Relaxed surfaces of CdAg2SnTe4 (I-42m)

Miller indices refer to the conventional cell with roughly a = 6.4 Å, c = 12.9 Å. A slab's termination, or an adsorbate's site, needn't be the most stable one. Unless it was free, the lattice is the bulk crystal's, which may come from another functional.

A (001) slab (4 Ag, 2 Cd, 2 Sn and 8 Te atoms), relaxed in r2SCAN+rVV10:
16
Lattice="6.4147 0 0 0 6.4147 0 0 0 27.3457" pbc="T T F"
Ag 0 3.207 8.616
Te 4.637 1.3 8.738
Te 1.778 5.115 8.738
Cd 3.207 3.207 10.365
Sn 0 0 10.469
Te 1.506 1.678 12.111
Te 4.909 4.736 12.111
Ag 3.207 0 13.427
Ag 0 3.207 13.918
Te 4.713 1.529 15.234
Te 1.701 4.886 15.234
Sn 3.207 3.207 16.876
Cd 0 0 16.981
Te 1.43 1.908 18.607
Te 4.985 4.507 18.607
Ag 3.207 0 18.73

A (001) slab (4 Ag, 2 Cd, 2 Sn and 8 Te atoms), relaxed in r2SCAN+rVV10 with the first 8 atoms held:
16
Lattice="6.4147 0 0 0 6.4147 0 0 0 25.7759" pbc="T T F"
Cd 0 0 10.436
Sn 3.207 3.207 10.436
Te 1.631 1.631 12.103
Te 4.784 4.784 12.103
Ag 3.207 0 13.673
Ag 0 3.207 13.673
Te 4.838 1.577 15.243
Te 1.577 4.838 15.243
Ag 3.207 0 7.424
Ag 0 3.207 7.424
Te 4.862 1.553 8.633
Te 1.553 4.862 8.633
Sn 0 0 16.959
Cd 3.207 3.207 17.007
Te 1.555 1.555 18.589
Te 4.86 4.86 18.589

A (211) slab (8 Ag, 4 Cd, 4 Sn and 16 Te atoms), relaxed in r2SCAN+rVV10 with the first 12 atoms held:
32
Lattice="7.9039 0 0 0.0948 12.0316 0 0 0 25.2282" pbc="T T F"
Ag 6.65 6.026 10.701
Te 4.063 6.898 11.097
Cd 5.301 1.731 11.401
Te 2.612 2.594 11.753
Ag 4.047 9.467 12.101
Te 1.46 10.367 12.427
Sn 2.698 5.171 12.802
Te 0.053 5.976 13.129
Ag 1.349 0.876 13.502
Te 6.666 1.747 13.898
Cd 0.095 8.612 14.202
Te 5.31 9.475 14.553
Te 2.528 4.34 7.353
Sn 4.579 2.517 7.869
Te 1.108 11.989 7.969
Ag 3.585 0.014 8.584
Te 7.7 7.814 8.79
Cd 2.157 6.422 9.117
Ag 1.407 2.468 9.157
Te 6.627 3.473 9.594
Sn 0.192 10.313 9.951
Te 5.419 11.105 10.387
Ag 6.677 4.306 14.992
Te 3.965 5.249 15.289
Sn 5.367 0.049 15.581
Ag 3.327 8.018 15.718
Te 2.682 0.594 15.982
Cd 2.143 3.317 16.211
Te 0.936 8.367 16.844
Ag 0.737 11.011 17.028
Te 7.612 3.521 17.541
Te 6.819 0.847 17.946

A (102) slab (10 Ag, 5 Cd, 5 Sn and 20 Te atoms), relaxed in r2SCAN+rVV10:
40
Lattice="6.4147 0 0 0 18.226 0 0 0 23.6193" pbc="T T F"
Te 1.574 4.753 6.657
Te 1.72 13.824 6.864
Te 1.527 0.116 7.27
Te 1.472 9.325 7.283
Cd 2.768 2.624 7.86
Ag 2.586 6.899 7.929
Ag 2.829 16.052 7.998
Sn 2.655 11.632 8.125
Ag 0.561 4.764 9.164
Ag 0.576 13.754 9.364
Sn 6.401 0.101 9.545
Te 5.079 2.555 9.504
Te 4.826 6.719 9.511
Te 5.051 15.879 9.542
Cd 6.274 9.114 9.638
Te 4.92 11.699 9.658
Ag 3.367 2.516 11.655
Te 1.637 4.674 11.728
Te 1.739 0.217 11.755
Sn 3.273 6.937 11.81
Cd 3.316 16.05 11.81
Te 1.637 9.201 11.891
Te 1.739 13.658 11.864
Ag 3.367 11.359 11.964
Te 4.92 2.176 13.961
Cd 6.274 4.761 13.981
Te 4.826 7.155 14.108
Te 5.079 11.32 14.115
Sn 6.401 13.774 14.074
Te 5.051 16.222 14.077
Ag 0.576 0.121 14.256
Ag 0.561 9.111 14.455
Sn 2.655 2.243 15.495
Ag 2.829 16.049 15.622
Ag 2.586 6.976 15.69
Cd 2.768 11.251 15.759
Te 1.472 4.55 16.336
Te 1.527 13.759 16.349
Te 1.72 0.051 16.755
Te 1.574 9.122 16.962
